Relaxed crystal structures

Zn4B6O13 (I-43m), relaxed in HSE06:
{"group": "I-43m", "cell": {"a": 7.466}, "sites": [["Zn", "8c", 0.1533, 0.1533, 0.1533], ["B", "12d", 0.25, 0.5, 0], ["O", "24g", 0.1402, 0.1402, 0.4163], ["O", "2a", 0, 0, 0]]}

Cd4B6O13 (I-43m), relaxed in HSE06:
{"group": "I-43m", "cell": {"a": 7.798}, "sites": [["Cd", "8c", 0.1589, 0.1589, 0.1589], ["B", "12d", 0.25, 0.5, 0], ["O", "24g", 0.146, 0.146, 0.4388], ["O", "2a", 0, 0, 0]]}

Pb4B6O13 (I-43m), relaxed in HSE06:
{"group": "I-43m", "cell": {"a": 8.146}, "sites": [["Pb", "8c", 0.168, 0.168, 0.168], ["B", "12d", 0.25, 0.5, 0], ["O", "24g", 0.1497, 0.1497, 0.4712], ["O", "2a", 0, 0, 0]]}

K6Ta4O13 (P4/mmm), relaxed in HSE06:
{"group": "P4/mmm", "cell": {"a": 4.004, "c": 20.789}, "sites": [["K", "1c", 0.5, 0.5, 0], ["K", "2h", 0.5, 0.5, 0.1901], ["K", "2h", 0.5, 0.5, 0.373], ["K", "1b", 0, 0, 0.5], ["Ta", "2g", 0, 0, 0.0958], ["Ta", "2g", 0, 0, 0.2883], ["O", "1a", 0, 0, 0], ["O", "4i", 0, 0.5, 0.0957], ["O", "2g", 0, 0, 0.1914], ["O", "4i", 0, 0.5, 0.2873], ["O", "2g", 0, 0, 0.3827]]}

Na6Ta4O13 (P21), relaxed in HSE06:
{"group": "P2_1", "cell": {"a": 5.564, "b": 5.594, "c": 18.01, "beta": 98.85}, "sites": [["Na", "2a", 0.2553, 0.5216, 0.0004], ["Na", "2a", 0.3549, 0.4966, 0.2126], ["Na", "2a", 0.8561, 0.9934, 0.2131], ["Na", "2a", 0.4262, 0.4639, 0.4086], ["Na", "2a", 0.9845, 0.02, 0.4086], ["Na", "2a", 0.2605, 0.2434, 0.5204], ["Ta", "2a", 0.3024, 0.0032, 0.1092], ["Ta", "2a", 0.804, 0.5065, 0.1088], ["Ta", "2a", 0.4151, -0.0072, 0.3285], ["Ta", "2a", 0.9149, 0.4929, 0.3286], ["O", "2a", 0.1889, 0.9792, 0.0002], ["O", "2a", 0.5298, 0.2603, 0.0977], ["O", "2a", 0.5689, 0.7616, 0.093], ["O", "2a", 0.0442, 0.2221, 0.1238], ["O", "2a", 0.0818, 0.7202, 0.1207], ["O", "2a", 0.4209, -0.0266, 0.2174], ["O", "2a", 0.7977, 0.5114, 0.2175], ["O", "2a", 0.6696, 0.2401, 0.3324], ["O", "2a", 0.6721, 0.7405, 0.348], ["O", "2a", 0.1588, 0.2456, 0.3108], ["O", "2a", 0.1566, 0.7456, 0.3175], ["O", "2a", 0.4181, 1.0185, 0.4348], ["O", "2a", 0.0178, 0.4685, 0.4349]]}

Ca4Sb6O13 (Amm2), relaxed in HSE06:
{"group": "Amm2", "cell": {"a": 7.204, "b": 17.369, "c": 5.844}, "sites": [["Ca", "8f", 0.2461, 0.2138, 0], ["Sb", "4c", 0.2662, 0, 0.055], ["Sb", "4d", 0, 0.1159, 0.5255], ["Sb", "4e", 0.5, 0.1099, 0.5879], ["O", "2a", 0, 0, 0.0265], ["O", "4d", 0, 0.2062, 0.7279], ["O", "4e", 0.5, 0.2155, 0.6977], ["O", "8f", 0.2184, 0.1576, 0.3571], ["O", "8f", 0.303, 0.0866, 0.8422]]}

Ca4Al6O13 (I-43m), relaxed in HSE06:
{"group": "I-43m", "cell": {"a": 8.795}, "sites": [["Ca", "8c", 0.1538, 0.1538, 0.1538], ["Al", "12d", 0.25, 0.5, 0], ["O", "24g", 0.1396, 0.1396, 0.4101], ["O", "2a", 0, 0, 0]]}

Mg4B6O13 (I-43m), relaxed in HSE06:
{"group": "I-43m", "cell": {"a": 7.472}, "sites": [["Mg", "8c", 0.1556, 0.1556, 0.1556], ["B", "12d", 0.25, 0.5, 0], ["O", "24g", 0.141, 0.141, 0.4171], ["O", "2a", 0, 0, 0]]}

Ca4Al6O13 (I-43m), relaxed in HSEsol:
{"group": "I-43m", "cell": {"a": 8.741}, "sites": [["Ca", "8c", 0.1535, 0.1535, 0.1535], ["Al", "12d", 0.25, 0.5, 0], ["O", "24g", 0.1395, 0.1395, 0.4092], ["O", "2a", 0, 0, 0]]}
